Relaxed surfaces of SrCaN (C2/m)

Miller indices refer to the conventional cell with roughly a = 13.5 Å, b = 3.7 Å, c = 6.4 Å, beta = 100.7°. A slab's termination, or an adsorbate's site, needn't be the most stable one. Unless it was free, the lattice is the bulk crystal's, which may come from another functional.

A (100) slab (4 Ca, 4 N and 4 Sr atoms), relaxed in r2SCAN+rVV10:
12
Lattice="3.7036 0 0 0 6.3997 0 0 0 24.9192" pbc="T T F"
Sr 0 1.949 7.761
Ca 1.852 5.135 7.977
N 1.852 0.826 9.106
N 0 4.13 9.103
Ca 0 6.215 10.375
Sr 1.852 3.011 10.591
Sr 1.852 0.457 14.328
Ca 0 3.653 14.544
N 1.852 2.642 15.813
N 0 5.737 15.817
Ca 1.852 4.732 16.942
Sr 0 1.519 17.158

A (401) slab (10 Ca, 10 N and 10 Sr atoms), relaxed in r2SCAN+rVV10:
30
Lattice="3.7036 0 0 1.8518 15.7642 0 0 0 28.9259" pbc="T T F"
Ca 1.852 15.057 7.857
N 3.704 13.775 8.627
Sr 1.852 2.373 8.933
Sr 1.852 12.141 9.121
N 3.704 0.838 9.726
Ca 3.704 5.28 10.421
Ca 3.704 15.146 10.5
N 1.852 3.895 11.03
Sr 1.852 8.365 11.573
Sr 3.704 2.264 11.936
N 3.704 6.712 12.311
Ca 1.852 5.303 13.034
Ca 3.704 11.158 13.14
N 1.852 9.713 13.765
Sr 1.852 14.108 14.362
Sr 3.704 8.095 14.564
N 3.704 12.49 15.161
Ca 1.852 11.045 15.786
Ca 1.852 1.135 15.891
N 1.852 15.49 16.615
Sr 3.704 4.175 16.99
Sr 3.704 13.838 17.353
N 1.852 2.544 17.896
Ca 1.852 7.056 18.426
Ca 3.704 1.158 18.505
N 3.704 5.601 19.2
Sr 3.704 10.062 19.805
Sr 1.852 4.065 19.993
N 1.852 8.428 20.299
Ca 3.704 7.145 21.069

A (40-1) slab (10 Ca, 10 N and 10 Sr atoms), relaxed in r2SCAN+rVV10:
30
Lattice="3.7036 0 0 1.8518 13.1703 0 0 0 33.5724" pbc="T T F"
Sr 1.852 7.581 9.539
Ca 3.704 3.859 9.739
N 3.704 6.13 10.321
Sr 1.852 0.609 10.882
N 1.852 3.186 11.158
Ca 1.852 5.509 11.751
N 3.704 0.215 12.61
Ca 1.852 10.975 12.711
Sr 3.704 2.766 12.946
Ca 3.704 13.118 14.215
Sr 3.704 8.173 14.264
N 3.704 10.761 14.25
Ca 1.852 5.514 15.997
N 1.852 7.949 16.022
Sr 1.852 10.541 16.099
Sr 3.704 2.629 17.474
N 3.704 5.221 17.55
Ca 3.704 7.657 17.575
N 1.852 2.41 19.322
Sr 1.852 4.998 19.309
Ca 1.852 0.052 19.358
Sr 1.852 10.405 20.627
Ca 3.704 2.195 20.862
N 1.852 12.955 20.962
Ca 3.704 7.661 21.822
N 3.704 9.985 22.415
Sr 3.704 12.562 22.69
N 1.852 7.04 23.251
Ca 1.852 9.311 23.834
Sr 3.704 5.589 24.034

A (201) slab (8 Ca, 8 N and 8 Sr atoms), relaxed in r2SCAN+rVV10:
24
Lattice="3.7036 0 0 1.8518 10.3381 0 0 0 30.3832" pbc="T T F"
Ca 1.852 7.182 7.756
Sr 1.852 4.029 8.227
N 3.704 5.73 8.154
Sr 3.704 9.923 9.627
N 1.852 8.171 9.94
Ca 3.704 6.599 10.312
Ca 3.704 1.917 11.847
N 1.852 0.364 12.091
Sr 1.852 8.941 12.468
Sr 1.852 4.481 13.78
N 3.704 2.7 14.118
Ca 1.852 1.164 14.379
Ca 3.704 6.775 16.005
N 1.852 5.239 16.265
Sr 3.704 3.458 16.603
Sr 1.852 9.336 17.915
N 3.704 7.575 18.292
Ca 1.852 6.022 18.536
Ca 1.852 1.34 20.071
N 1.852 10.106 20.443
Sr 3.704 8.354 20.757
N 1.852 2.209 22.23
Sr 3.704 3.91 22.156
Ca 3.704 0.757 22.627
